Relaxed structures: Fm-3m Cu(111) on R-3m Bi2GeTe4(0001)

3 cells of Cu(111) on 1 of Bi2GeTe4(0001), with [11-2] along [1-210]; the film is strained by −0.9% and −0.9% in the plane and +0.6% along its normal. The learned potential PET-MAD placed the film on the substrate, for up to three pairs of terminations. DFT then relaxed up to 6 Å on each side of the interface, with the rest of the substrate held and the rest of the film rigid, and the same atoms of each slab alone.

The interface (Bi4Cu18Ge2Te8), relaxed in r2SCAN+rVV10:
32
Lattice="4.3326 0 0 -2.1663 3.7521 0 0 0 51.2" pbc="T T F"
Te 2.169 1.252 6.785
Bi 0.006 0.002 8.528
Te 0.002 2.503 10.636
Ge 2.166 1.251 12.273
Te 0 0 13.92
Bi 0 2.501 16.012
Te 2.166 1.251 17.758
Te 0 0 20.88
Bi 0 2.501 22.625
Te 2.166 1.251 24.718
Ge 0 0 26.365
Te 0.007 2.493 28.022
Bi 2.154 1.257 30.072
Te -2.154 3.744 31.958
Cu 2.881 0.008 34.229
Cu 0.726 1.274 34.234
Cu -1.433 2.508 34.236
Cu 0.005 0.015 36.304
Cu 2.17 1.265 36.267
Cu 0.004 2.516 36.273
Cu 1.454 0.019 38.34
Cu -0.719 1.274 38.339
Cu 1.45 2.517 38.34
Cu 2.901 0.028 40.403
Cu 0.735 1.279 40.403
Cu -1.431 2.53 40.403
Cu 0.009 0.021 42.447
Cu 2.176 1.272 42.447
Cu 0.01 2.523 42.447
Cu 1.454 0.022 44.488
Cu -0.712 1.272 44.488
Cu 1.454 2.523 44.488

The strained slab of Fm-3m Cu(111) alone (Cu18), relaxed in r2SCAN+rVV10:
18
Lattice="4.3326 0 0 -2.1663 3.7521 0 0 0 24" pbc="T T F"
Cu 0.721 1.25 6.865
Cu 2.888 2.501 6.865
Cu 0.721 3.751 6.865
Cu 0.005 0.01 8.909
Cu 2.172 1.26 8.909
Cu 0.005 2.511 8.909
Cu 1.451 0.012 10.963
Cu -0.715 1.263 10.963
Cu 1.451 2.513 10.963
Cu 2.901 0.02 13.021
Cu 0.735 1.27 13.021
Cu -1.431 2.521 13.021
Cu 0.009 0.013 15.064
Cu 2.176 1.264 15.064
Cu 0.009 2.514 15.064
Cu 1.454 0.013 17.106
Cu -0.712 1.264 17.106
Cu 1.454 2.515 17.106
